Relaxed surfaces of LiH6PO3F6 (P63mc)

Miller indices refer to the conventional cell with roughly a = 8.1 Å, c = 5.2 Å. A slab's termination, or an adsorbate's site, needn't be the most stable one. Unless it was free, the lattice is the bulk crystal's, which may come from another functional.

A (10-11) slab (36 F, 36 H, 6 Li, 18 O and 6 P atoms), relaxed in r2SCAN+rVV10 with the first 37 atoms held:
102
Lattice="8.1029 0 0 4.0515 8.7969 0 0 0 26.7758" pbc="T T F"
F 8.103 1.168 11.262
H 5.835 5.924 11.282
H 10.371 5.924 11.282
H 3.286 0.124 12.342
H 4.817 0.124 12.342
F 2.906 4.106 12.366
F 5.197 4.106 12.366
O 8.103 4.348 12.542
F 5.197 8.383 12.458
F 11.009 8.383 12.458
Li 8.103 6.415 12.638
O 8.103 8.487 12.738
P 8.103 0.67 12.795
H 7.337 3.848 12.851
H 8.869 3.848 12.851
F 1.147 1.766 13.146
F 6.956 1.766 13.146
P 4.051 4.135 13.5
F 4.051 5.76 13.452
F 4.051 2.524 13.562
H 5.835 6.845 13.911
H 10.371 6.845 13.911
O 6.724 6.582 14.178
O 9.481 6.582 14.178
F 8.103 0.18 14.345
H 2.549 1.384 14.714
H 5.554 1.384 14.714
F 2.904 4.174 14.65
F 5.199 4.174 14.65
H 6.601 5.787 14.711
H 9.605 5.787 14.711
Li 8.103 8.015 14.753
O 2.673 0.655 15.334
O 5.43 0.655 15.334
H 1.783 0.326 15.514
H 6.32 0.326 15.514
F 8.103 4.367 15.494
F 4.051 6.931 7.218
O 8.103 1.368 8.009
H 0.769 0.797 8.123
H 7.334 0.797 8.123
H 7.325 5.708 8.104
H 8.881 5.708 8.104
F 2.907 0.994 8.278
F 5.196 0.994 8.278
O 8.103 5.202 8.372
F 2.899 5.349 8.41
F 5.204 5.349 8.41
Li 8.103 3.174 8.556
P 4.051 6.451 8.729
F 5.196 7.534 9.102
F 11.009 7.534 9.102
P 4.051 1.025 9.392
F 4.051 2.649 9.374
F 8.103 8.202 9.477
H 2.271 3.708 9.63
H 5.831 3.708 9.63
O 6.703 3.399 9.916
O 9.503 3.399 9.916
F 4.051 5.94 10.288
H 1.581 2.576 10.392
H 6.522 2.576 10.392
Li 8.103 4.819 10.545
H 6.601 7.008 10.528
H 9.605 7.008 10.528
F 2.906 1.063 10.561
F 5.197 1.063 10.561
O 6.73 6.25 11.115
O 9.476 6.25 11.115
H 3.289 3.355 16.545
H 4.813 3.355 16.545
F 5.196 7.238 16.625
F 11.01 7.238 16.625
F 6.959 2.78 16.682
F 9.246 2.78 16.682
O 8.103 7.563 16.847
Li 4.051 0.836 16.863
O 4.051 2.924 16.954
P 8.103 3.872 17.014
H 7.334 7.016 17.053
H 8.872 7.016 17.053
F 6.959 4.95 17.386
F 9.247 4.95 17.386
F 8.103 0.169 17.588
P 4.051 7.351 17.755
F 4.051 5.747 17.938
H 1.86 1.461 17.99
H 6.243 1.461 17.99
O 2.634 1.074 18.422
O 5.469 1.074 18.422
F 8.103 3.354 18.576
H 2.303 0.25 18.801
H 5.8 0.25 18.801
F 5.199 7.471 18.897
F 11.007 7.471 18.897
Li 4.051 2.565 18.957
H 2.792 4.684 19.274
H 5.311 4.684 19.274
H 1.722 3.622 19.474
H 6.381 3.622 19.474
O 2.655 3.799 19.633
O 5.448 3.799 19.633

A (10-10) slab (24 F, 24 H, 4 Li, 12 O and 4 P atoms), relaxed in r2SCAN+rVV10:
68
Lattice="5.3049 0 0 0 8.1029 0 0 0 28.4004" pbc="T T F"
F 1.213 0 6.993
F 3.01 1.151 7.819
F 3.01 6.952 7.819
P 2.006 0 8.357
H 1.337 3.27 8.429
H 1.337 4.832 8.429
F 1.021 1.154 8.958
O 1.355 4.051 8.995
F 1.021 6.949 8.958
H 3.897 2.213 9.095
H 3.897 5.89 9.095
F 2.8 0 9.789
O 3.996 2.618 9.968
O 3.996 5.485 9.968
H 3.95 1.862 10.57
Li 0.018 4.051 10.637
H 3.95 6.241 10.57
Li 2.675 4.051 10.661
H 1.301 1.803 10.938
H 1.301 6.3 10.938
O 1.347 2.655 11.393
O 1.347 5.448 11.393
F 0.193 0 11.676
H 1.292 2.448 12.334
O 4.007 4.051 12.281
H 1.292 5.655 12.334
F 3.688 1.148 12.46
F 3.688 6.955 12.46
H 3.955 3.287 12.87
H 3.955 4.816 12.87
P 4.659 0 13.059
F 0.337 1.148 13.653
F 0.337 6.954 13.653
F 1.174 4.051 13.966
F 3.827 0 14.434
F 2.99 2.903 14.747
F 2.99 5.2 14.747
P 2.006 4.051 15.342
H 1.303 0.764 15.531
H 1.303 7.339 15.531
F 1.035 2.903 15.94
F 1.035 5.199 15.94
O 1.354 0 16.119
H 3.945 1.604 16.066
H 3.945 6.499 16.066
F 2.845 4.051 16.725
O 4 1.396 17.007
O 4 6.707 17.007
H 3.953 2.248 17.463
H 3.953 5.855 17.463
Li 0.023 0 17.74
Li 2.67 0 17.763
H 1.298 2.19 17.831
H 1.298 5.913 17.831
O 1.344 1.433 18.432
O 1.344 6.67 18.432
F 0.148 4.051 18.612
H 1.244 1.838 19.306
H 1.244 6.265 19.306
O 4.007 0 19.405
F 3.674 2.898 19.442
F 3.674 5.205 19.442
H 3.989 0.781 19.972
P 4.658 4.051 20.043
H 3.989 7.322 19.972
F 0.358 2.901 20.582
F 0.358 5.202 20.582
F 3.865 4.051 21.407

A (10-11) slab (36 F, 36 H, 6 Li, 18 O and 6 P atoms), relaxed in r2SCAN+rVV10 with the first 34 atoms held:
102
Lattice="8.1029 0 0 4.0515 8.7969 0 0 0 25.6959" pbc="T T F"
H 3.286 0.124 11.262
H 4.817 0.124 11.262
F 2.906 4.106 11.286
F 5.197 4.106 11.286
F 5.197 8.383 11.378
F 11.009 8.383 11.378
O 8.103 4.348 11.462
Li 8.103 6.415 11.558
P 8.103 0.67 11.715
O 8.103 8.487 11.658
H 7.337 3.848 11.772
H 8.869 3.848 11.772
F 1.147 1.766 12.066
F 6.956 1.766 12.066
P 4.051 4.135 12.421
F 4.051 5.76 12.372
F 4.051 2.524 12.482
H 5.835 6.845 12.831
H 10.371 6.845 12.831
O 6.724 6.582 13.098
O 9.481 6.582 13.098
F 8.103 0.18 13.265
H 2.549 1.384 13.634
H 5.554 1.384 13.634
F 2.904 4.174 13.571
F 5.199 4.174 13.571
H 6.601 5.787 13.631
H 9.605 5.787 13.631
Li 8.103 8.015 13.673
O 2.673 0.655 14.254
O 5.43 0.655 14.254
H 1.783 0.326 14.434
H 6.32 0.326 14.434
F 8.103 4.367 14.414
O 8.103 1.45 6.749
H 0.779 0.903 6.905
H 7.324 0.903 6.905
F 2.907 1.026 6.891
F 5.196 1.026 6.891
F 2.952 5.031 6.9
F 5.151 5.031 6.9
H 7.341 5.745 7.288
H 8.865 5.745 7.288
O 8.103 5.168 7.416
P 4.051 6.014 7.477
F 5.148 7.153 7.455
F 11.057 7.153 7.455
Li 8.103 3.163 7.578
F 8.103 7.978 7.642
P 4.051 0.759 7.991
F 4.051 2.361 8.368
H 2.335 3.252 8.843
H 5.767 3.252 8.843
F 4.051 5.607 8.946
O 6.725 3.221 8.966
O 9.48 3.221 8.966
F 2.904 0.515 9.109
F 5.199 0.515 9.109
H 1.25 2.495 9.597
H 6.853 2.495 9.597
Li 8.103 4.84 9.558
H 6.418 7.142 9.85
H 9.787 7.142 9.85
O 6.641 6.214 9.996
O 9.565 6.214 9.996
F 8.103 1.153 10.145
H 5.94 5.854 10.564
H 10.265 5.854 10.564
F 5.193 7.418 15.255
F 11.013 7.418 15.255
F 6.968 2.651 15.421
F 9.238 2.651 15.421
O 8.103 7.432 15.61
Li 4.051 0.813 15.95
H 3.283 3.383 15.904
H 4.82 3.383 15.904
P 8.103 3.689 15.909
F 4.051 5.551 15.89
O 4.051 2.805 15.983
H 7.353 7.156 16.157
H 8.853 7.156 16.157
F 6.959 4.721 16.353
F 9.247 4.721 16.353
P 4.051 7.082 16.384
F 4.051 8.657 16.798
F 8.103 3.012 17.387
H 1.786 0.697 17.465
H 6.317 0.697 17.465
O 2.743 0.777 17.529
O 5.36 0.777 17.529
F 5.199 6.778 17.45
F 11.007 6.778 17.45
Li 4.051 2.349 18.047
H 7.148 8.717 17.954
H 9.058 8.717 17.954
F 8.103 7.64 18.292
H 1.71 3.393 18.396
H 6.393 3.393 18.396
H 2.656 4.578 18.526
H 5.447 4.578 18.526
O 2.625 3.617 18.597
O 5.478 3.617 18.597

A (11-22) slab (60 F, 60 H, 10 Li, 30 O and 10 P atoms), relaxed in r2SCAN+rVV10 with the first 68 atoms held:
170
Lattice="9.685 0 0 0 14.0347 0 0 0 26.3964" pbc="T T F"
H 2.128 7.442 11.047
H 6.97 13.61 11.047
Li 4.374 0 11.223
Li 9.217 7.017 11.223
H 1.722 0.425 11.313
H 6.564 6.592 11.313
F 9.356 1.014 11.435
F 4.513 6.003 11.435
F 5.904 8.695 11.468
H 1.487 8.769 11.466
H 6.329 12.283 11.466
F 1.061 12.357 11.468
O 1.413 7.813 11.58
O 6.256 13.239 11.58
H 5.713 2.177 11.87
H 0.871 4.84 11.87
F 8.396 3.002 12.064
F 3.553 4.016 12.064
F 0.103 10.373 12.096
F 4.946 10.679 12.096
O 5.102 1.592 12.335
O 0.26 5.426 12.335
H 4.432 2.177 12.709
H 9.274 4.84 12.709
F 3.987 8.695 12.723
F 8.83 12.357 12.723
P 5.451 9.356 12.868
P 0.608 11.696 12.868
F 6.926 10.019 13.026
F 2.084 11.033 13.026
O 8.792 7.813 13.09
H 8.658 8.769 13.112
H 3.815 12.283 13.112
O 3.949 13.239 13.09
H 8.423 0.425 13.266
H 3.581 6.592 13.266
Li 5.827 0 13.442
Li 0.984 7.017 13.442
H 8.017 7.442 13.532
H 3.175 13.61 13.532
F 2.514 1.678 13.687
H 7.782 1.752 13.686
H 2.94 5.266 13.686
F 7.357 5.339 13.687
F 5.966 8.032 13.655
F 1.124 13.02 13.655
O 7.709 0.796 13.799
O 2.866 6.221 13.799
H 2.324 9.194 14.089
H 7.166 11.858 14.089
F 6.398 3.356 14.315
F 1.556 3.662 14.315
F 5.006 10.019 14.283
F 0.164 11.033 14.283
O 1.713 8.609 14.554
O 6.555 12.443 14.554
F 0.598 1.678 14.942
F 5.44 5.339 14.942
H 1.042 9.194 14.928
H 5.884 11.858 14.928
P 2.061 2.339 15.087
P 6.904 4.678 15.087
F 3.537 3.002 15.245
F 8.379 4.016 15.245
O 5.402 0.796 15.309
H 5.268 1.752 15.331
H 0.426 5.266 15.331
O 0.559 6.221 15.309
F 3.168 8.6 7.29
F 8.01 12.452 7.29
F 7.054 10.46 7.897
F 2.212 10.592 7.897
H 5.957 8.642 8.179
H 1.115 12.41 8.179
O 6.105 7.705 8.355
O 1.263 13.347 8.355
H 5.237 7.35 8.581
F 1.273 8.612 8.586
F 6.115 12.44 8.586
H 0.395 13.702 8.581
P 2.761 9.295 8.655
P 7.604 11.757 8.655
H 5.471 0.276 8.81
H 0.629 6.741 8.81
F 4.224 9.962 8.802
F 9.067 11.09 8.802
H 4.892 1.688 9.126
H 0.049 5.329 9.126
Li 7.711 7.137 9.144
Li 2.869 13.915 9.144
O 4.717 0.743 9.199
O 9.56 6.274 9.199
F 9.372 1.727 9.264
F 4.53 5.291 9.264
F 3.284 7.992 9.484
F 8.127 13.06 9.484
H 9.228 9.139 9.619
H 4.386 11.913 9.619
F 3.58 3.307 9.896
F 8.423 3.71 9.896
O 8.544 8.636 10.086
F 2.325 9.98 10.09
F 7.168 11.072 10.09
O 3.702 12.416 10.086
H 7.911 9.313 10.369
H 3.068 11.739 10.369
F 7.407 1.724 10.457
F 2.565 5.293 10.457
P 8.884 2.352 10.642
P 4.042 4.666 10.642
H 2.336 1.752 10.847
H 7.178 5.266 10.847
O 2.494 0.798 10.866
F 0.675 3.001 10.89
F 5.517 4.016 10.89
O 7.336 6.219 10.866
H 5.049 7.523 15.445
H 0.207 13.529 15.445
Li 2.447 7.047 15.642
Li 7.29 14.005 15.642
H 4.589 0.413 15.664
H 9.431 6.604 15.664
F 2.566 1.037 15.894
F 7.409 5.981 15.894
F 8.746 8.65 15.855
H 4.384 8.817 15.893
H 9.226 12.235 15.893
F 3.904 12.402 15.855
O 4.329 7.857 15.996
O 9.171 13.195 15.996
H 8.766 1.95 16.193
H 3.923 5.067 16.193
F 1.607 3.028 16.51
F 6.449 3.99 16.51
F 2.94 10.435 16.519
F 7.783 10.617 16.519
O 8.091 1.576 16.777
O 3.248 5.441 16.777
H 7.494 2.313 16.953
H 2.652 4.704 16.953
F 6.891 8.615 17.194
F 2.049 12.437 17.194
P 8.35 9.301 17.275
P 3.507 11.751 17.275
H 2.103 8.854 17.413
F 0.124 9.99 17.367
F 4.967 11.062 17.367
H 6.945 12.198 17.413
O 2.075 7.898 17.56
O 6.917 13.154 17.56
H 1.088 1.667 17.85
H 5.931 5.35 17.85
Li 4.019 7.134 17.867
H 1.187 7.741 17.906
H 6.029 13.311 17.906
Li 8.861 13.918 17.867
F 8.921 7.983 18.036
F 4.078 13.069 18.036
H 1.612 0.261 18.091
H 6.454 6.757 18.091
O 0.864 0.838 18.287
O 5.707 6.179 18.287
H 5.433 8.993 18.738
F 7.946 9.954 18.703
F 3.103 11.098 18.703
H 0.59 12.059 18.738
O 4.574 8.65 19.011
O 9.417 12.402 19.011
H 4.03 9.439 19.119
H 8.873 11.613 19.119

A (20-21) slab (48 F, 48 H, 8 Li, 24 O and 8 P atoms), relaxed in r2SCAN+rVV10 with the first 60 atoms held:
136
Lattice="8.1029 0 0 4.0515 12.7205 0 0 0 27.9616" pbc="T T F"
H 3.286 2.841 11.322
H 4.817 2.841 11.322
F 6.956 4.657 11.535
F 9.25 4.657 11.535
F 1.145 2.373 11.611
F 6.958 2.373 11.611
P 8.103 3.507 11.568
F 4.051 5.511 11.675
H 6.601 8.97 11.673
H 9.605 8.97 11.673
O 4.051 2.564 11.841
F 2.904 7.429 12.152
F 5.199 7.429 12.152
Li 4.051 0.577 12.435
F 8.103 7.892 12.883
F 5.197 11.03 12.947
F 11.009 11.03 12.947
O 8.103 11.316 13.033
H 2.549 4.819 13.14
H 5.554 4.819 13.14
F 8.103 3.561 13.192
F 8.103 0.23 13.421
H 1.783 1.406 13.493
H 6.32 1.406 13.493
H 7.337 10.948 13.491
H 8.869 10.948 13.491
O 2.673 1.247 13.832
O 5.43 1.247 13.832
Li 4.051 2.789 13.898
O 2.673 4.337 13.968
O 5.43 4.337 13.968
P 4.051 11.435 14.007
H 1.783 4.087 14.247
H 6.32 4.087 14.247
H 3.286 7.266 14.249
H 4.817 7.266 14.249
F 6.958 6.798 14.537
F 9.248 6.798 14.537
P 8.103 7.932 14.495
F 6.956 9.082 14.461
F 9.25 9.082 14.461
H 2.549 0.674 14.599
H 5.554 0.674 14.599
F 4.051 9.936 14.601
O 4.051 6.989 14.767
F 5.199 11.854 15.079
F 11.007 11.854 15.079
Li 4.051 5.002 15.361
F 8.103 12.317 15.809
F 1.145 2.734 15.873
F 6.958 2.734 15.873
O 4.051 3.02 15.959
F 8.103 7.986 16.119
H 5.554 9.244 16.067
H 10.652 9.244 16.067
F 8.103 4.654 16.348
H 3.286 2.652 16.417
H 4.817 2.652 16.417
H 6.32 5.831 16.419
H 9.886 5.831 16.419
F 4.051 11.815 7.123
H 7.32 10.903 8.297
H 8.886 10.903 8.297
F 5.207 10.647 8.716
F 10.999 10.647 8.716
P 4.051 11.796 8.702
F 1.149 0.218 8.753
F 6.954 0.218 8.753
O 8.103 10.613 8.784
Li 8.103 8.791 9.708
O 8.103 6.913 9.805
F 8.103 3.46 9.977
F 2.908 6.623 10.02
F 5.195 6.623 10.02
H 7.333 6.391 10.06
H 8.873 6.391 10.06
H 2.277 0.269 10.261
H 5.826 0.269 10.261
F 4.051 11.751 10.341
F 4.051 8.548 10.521
H 5.821 9.633 10.529
H 10.385 9.633 10.529
O 6.712 9.531 10.895
O 9.494 9.531 10.895
Li 8.103 11.091 10.927
P 4.051 7.015 11.063
O 6.692 12.578 11.059
O 9.514 12.578 11.059
H 5.907 12.197 11.476
H 10.299 12.197 11.476
O 2.654 5.658 16.802
O 5.449 5.658 16.802
Li 4.051 7.222 16.816
P 8.103 3.139 16.937
O 5.435 8.777 16.906
O 10.771 8.777 16.906
H 6.326 8.507 17.166
H 9.88 8.507 17.166
H 4.814 11.754 17.159
H 11.392 11.754 17.159
F 2.907 0.786 17.394
F 5.195 0.786 17.394
P 8.103 12.368 17.409
F 8.103 1.636 17.529
H 2.445 5.066 17.535
H 5.658 5.066 17.535
F 6.959 11.228 17.461
F 9.247 11.228 17.461
O 4.051 11.454 17.671
F 1.147 3.55 18.008
F 6.956 3.55 18.008
Li 4.051 9.483 18.289
F 6.949 7.125 18.832
F 9.257 7.125 18.832
O 4.051 7.483 18.955
F 8.103 9.069 19.117
H 6.234 10.45 19.107
H 9.972 10.45 19.107
F 8.103 12.405 19.051
H 1.262 1.209 19.264
H 6.841 1.209 19.264
H 3.269 7.155 19.414
H 4.834 7.155 19.414
O 5.475 10.224 19.665
O 10.73 10.224 19.665
Li 4.051 11.814 19.683
H 2.328 0.267 19.803
H 5.775 0.267 19.803
O 1.394 0.486 19.887
O 6.709 0.486 19.887
P 8.103 7.617 19.866
H 5.843 9.598 20.304
H 10.363 9.598 20.304
F 8.103 6.207 20.581
F 6.952 8.162 20.875
F 9.254 8.162 20.875

A (11-21) slab (48 F, 48 H, 8 Li, 24 O and 8 P atoms), relaxed in r2SCAN+rVV10 with the first 64 atoms held:
136
Lattice="9.685 0 0 -0.4839 9.6729 0 0 0 28.5988" pbc="T T F"
F 5.473 1.399 11.379
H 4.432 4.042 11.493
F 8.396 3 11.593
P 3.998 0.809 11.72
H 0.191 7.841 11.716
O 9.161 8.476 11.848
H 7.782 5.023 11.909
F 2.514 5.078 11.86
F 2.535 0.23 12.07
Li 7.28 7.653 12.137
H 7.205 0.552 12.302
F 3.553 2.264 12.291
O 5.402 6.834 12.429
H 4.628 7.407 12.494
H 0.871 1.532 12.718
F 0.598 5.941 12.77
O 6.855 9.516 12.944
F 2.577 7.064 12.989
H 5.268 6.155 13.103
F 4.513 0.39 13.203
H 9.274 2.11 13.326
P 2.061 5.561 13.33
O 0.26 1.428 13.458
F 6.398 4.292 13.47
H 6.08 9.551 13.519
F 1.556 4.07 13.68
Li 8.733 9.18 13.747
F 3.537 5.19 13.901
H 1.644 8.751 13.912
O 8.008 7.264 14.039
H 8.619 6.519 14.104
H 2.94 2.474 14.328
F 7.357 2.421 14.38
F 8.379 4.454 14.599
O 0.929 8.849 14.554
H 7.337 7.097 14.713
F 1.617 6.055 14.813
H 3.581 1.222 14.936
P 6.904 3.864 14.94
O 2.866 1.858 15.068
H 1.003 8.077 15.129
F 5.42 8.132 15.08
F 5.44 3.285 15.29
Li 0.984 1.035 15.356
H 0.426 3.606 15.522
F 6.459 5.319 15.511
O 8.792 0.215 15.649
H 8.017 0.788 15.714
H 3.776 4.587 15.938
F 3.504 8.996 15.99
F 5.966 0.446 16.209
O 0.559 2.898 16.163
H 8.174 9.21 16.323
F 7.419 3.445 16.423
H 2.495 5.165 16.546
P 4.967 8.616 16.55
H 9.47 2.933 16.739
O 3.166 4.483 16.678
F 9.304 7.347 16.69
F 4.462 7.125 16.9
Li 2.437 2.562 16.966
H 5.033 2.133 17.131
F 6.442 8.244 17.121
O 1.713 0.646 17.259
F 0.107 7.724 7.082
H 6.628 5.776 7.939
F 1.104 5.909 8.04
F 2.002 8.001 8.354
P 0.543 7.331 8.549
O 6.194 5.192 8.569
F 9.246 1.99 8.659
H 1.817 4.14 8.768
H 6.841 4.491 8.75
F 8.755 6.653 8.826
O 2.658 3.686 8.908
Li 4.28 4.637 9.042
F -0.036 8.73 9.126
H 3.47 7.13 9.185
H 2.448 2.85 9.339
F 7.352 2.904 9.57
H 7.369 8.186 9.587
O 3.841 6.428 9.743
F 9.373 3.978 9.777
P 8.849 2.488 10.103
F 0.971 6.907 10.081
O 6.587 8.032 10.136
H 6.048 8.83 10.076
F 3.503 1.22 10.258
H 3.136 6.275 10.389
F 8.279 1.014 10.49
Li 5.821 6.152 10.509
F 0.614 2.087 10.692
H 8.435 5.709 10.699
O 5.098 4.203 10.813
H 5.699 3.447 10.87
H -0.429 9.087 11.104
F 3.983 9.031 11.182
O 7.7 5.789 11.326
H 1.795 9.537 17.219
F 0.608 5.463 17.528
H 5.886 5.534 17.512
O 4.324 2.205 17.786
F 1.639 7.487 17.753
H 0.996 0.405 17.862
F 4.516 9.104 18.048
H 6.58 4.325 18.121
P 0.166 6.906 18.138
F 8.718 1.315 18.28
H 4.404 1.382 18.281
O 5.826 4.916 18.254
F 8.411 6.303 18.519
Li 3.921 4.082 18.585
H 3.592 6.592 18.581
H 1.309 4.059 18.658
F -0.244 8.331 18.753
O 1.975 3.393 18.884
F 6.815 2.182 19.228
F 8.752 3.396 19.194
O 3.569 5.999 19.346
H 1.503 2.774 19.459
H 5.531 8.247 19.476
F 0.744 6.437 19.587
P 8.349 1.914 19.729
H 2.693 6.148 19.726
Li 5.567 5.721 20.091
O 5.897 7.641 20.131
F 0.19 1.684 20.225
F 7.933 0.466 20.253
H 5.553 3.066 20.289
H 7.969 5.618 20.282
H 6.762 8.01 20.334
O 4.824 3.68 20.475
O 7.318 5.343 20.941
F 7.968 2.557 21.168
H 7.6 4.457 21.195
H 4.377 3.336 21.253

A (30-31) slab (60 F, 60 H, 10 Li, 30 O and 10 P atoms), relaxed in r2SCAN+rVV10 with the first 85 atoms held:
170
Lattice="8.1029 0 0 4.0515 17.3931 0 0 0 28.3995" pbc="T T F"
F 8.103 9.335 11.311
H 7.337 12.449 11.396
H 8.869 12.449 11.396
P 4.051 13.016 11.823
Li 4.051 2.049 12.1
H 2.549 6.349 12.081
H 5.554 6.349 12.081
H 6.601 15.048 12.077
H 9.605 15.048 12.077
F 8.103 5.118 12.344
F 6.956 10.773 12.666
F 9.25 10.773 12.666
F 4.051 11.638 12.66
H 3.286 8.948 12.762
H 4.817 8.948 12.762
F 5.199 13.61 12.808
F 11.007 13.61 12.808
P 8.103 9.645 12.893
O 4.051 0.196 13.022
H 1.783 3.044 13.003
H 6.32 3.044 13.003
O 2.673 6.013 12.978
O 5.43 6.013 12.978
F 5.197 17.293 12.986
F 11.009 17.293 12.986
F 8.103 1.872 13.13
F 6.958 8.534 13.126
F 9.248 8.534 13.126
Li 4.051 4.476 13.17
H 1.783 5.814 13.295
H 6.32 5.814 13.295
O 4.051 8.761 13.32
O 2.673 2.944 13.364
O 5.43 2.944 13.364
F 8.103 14.189 13.451
H 7.337 17.303 13.536
H 8.869 17.303 13.536
P 8.103 0.477 13.963
H 2.549 2.508 14.217
H 5.554 2.508 14.217
Li 4.051 6.903 14.24
H 5.554 11.203 14.221
H 10.652 11.203 14.221
F 8.103 9.972 14.485
F 6.956 15.627 14.807
F 9.25 15.627 14.807
F 4.051 16.492 14.801
F 1.147 1.07 14.949
F 6.956 1.07 14.949
H 3.286 13.802 14.903
H 4.817 13.802 14.903
P 8.103 14.499 15.033
F 1.145 4.753 15.126
F 6.958 4.753 15.126
H 6.32 7.898 15.143
H 9.886 7.898 15.143
O 2.673 10.867 15.118
O 5.43 10.867 15.118
O 4.051 5.05 15.163
F 8.103 6.726 15.271
Li 4.051 9.33 15.31
F 6.958 13.388 15.266
F 9.248 13.388 15.266
H 6.32 10.668 15.435
H 9.886 10.668 15.435
O 2.673 7.798 15.505
O 5.43 7.798 15.505
O 4.051 13.615 15.46
F 4.051 1.649 15.591
H 3.286 4.764 15.676
H 4.817 4.764 15.676
P 8.103 5.331 16.103
H 2.549 7.362 16.357
H 5.554 7.362 16.357
Li 4.051 11.757 16.38
H 5.554 16.057 16.362
H 10.652 16.057 16.362
F 8.103 14.826 16.625
F 2.904 3.088 16.947
F 5.199 3.088 16.947
F 8.103 3.953 16.941
H 0.766 1.262 17.043
H 7.337 1.262 17.043
F 6.956 5.924 17.089
F 9.25 5.924 17.089
F 4.051 17.106 7.115
H 7.32 16.382 8.433
H 8.886 16.382 8.433
F 1.148 1.09 8.538
F 6.955 1.09 8.538
P 4.051 17.347 8.676
F 5.207 16.216 8.878
F 10.998 16.216 8.878
O 8.103 16.177 8.961
F 8.103 4.451 9.194
H 2.269 1.391 10.017
H 5.834 1.391 10.017
Li 8.103 14.557 10.2
F 8.103 0.178 10.299
F 6.949 5.909 10.536
F 9.256 5.909 10.536
H 3.268 4.088 10.595
H 4.835 4.088 10.595
P 8.103 4.797 10.734
O 2.641 1.121 10.869
O 5.462 1.121 10.869
F 2.907 12.458 10.858
F 5.196 12.458 10.858
H 5.809 15.53 10.852
H 10.397 15.53 10.852
F 1.152 3.671 11.013
F 6.951 3.671 11.013
O 8.103 12.842 10.96
F 4.051 14.439 11.026
Li 8.103 17.022 10.991
O 4.051 3.937 11.138
O 6.702 15.494 11.226
O 9.504 15.494 11.226
H 1.859 0.822 11.355
H 6.244 0.822 11.355
H 6.233 12.867 16.995
H 9.973 12.867 16.995
P 4.051 1.972 17.16
F 6.948 9.532 17.304
F 9.258 9.532 17.304
F 8.103 11.496 17.258
O 5.432 15.738 17.267
O 10.774 15.738 17.267
F 2.908 0.855 17.405
F 5.195 0.855 17.405
O 4.051 9.885 17.359
Li 4.051 14.182 17.466
O 8.103 1.072 17.599
O 5.482 12.685 17.578
O 10.724 12.685 17.578
H 6.319 15.516 17.579
H 9.887 15.516 17.579
H 3.268 9.711 17.895
H 4.835 9.711 17.895
P 8.103 10.193 18.242
H 5.893 12.249 18.337
H 10.313 12.249 18.337
Li 4.051 16.648 18.536
H 1.255 3.82 18.737
H 6.848 3.82 18.737
F 4.051 2.29 18.769
F 6.952 10.896 19.145
F 9.254 10.896 19.145
H 2.188 0.355 19.183
H 5.915 0.355 19.183
F 8.103 8.919 19.181
H 2.327 2.985 19.422
H 5.776 2.985 19.422
F 6.948 14.443 19.418
F 9.258 14.443 19.418
F 8.103 16.407 19.403
Li 8.103 1.794 19.512
O 1.39 3.203 19.465
O 6.713 3.203 19.465
O 4.051 14.78 19.503
O 1.427 0.224 19.767
O 6.676 0.224 19.767
H 4.833 14.511 20.001
H 11.373 14.511 20.001
P 8.103 15.084 20.367
H 5.845 17.106 20.502
H 10.361 17.106 20.502
F 8.103 13.8 21.286
F 6.952 15.778 21.28
F 9.254 15.778 21.28
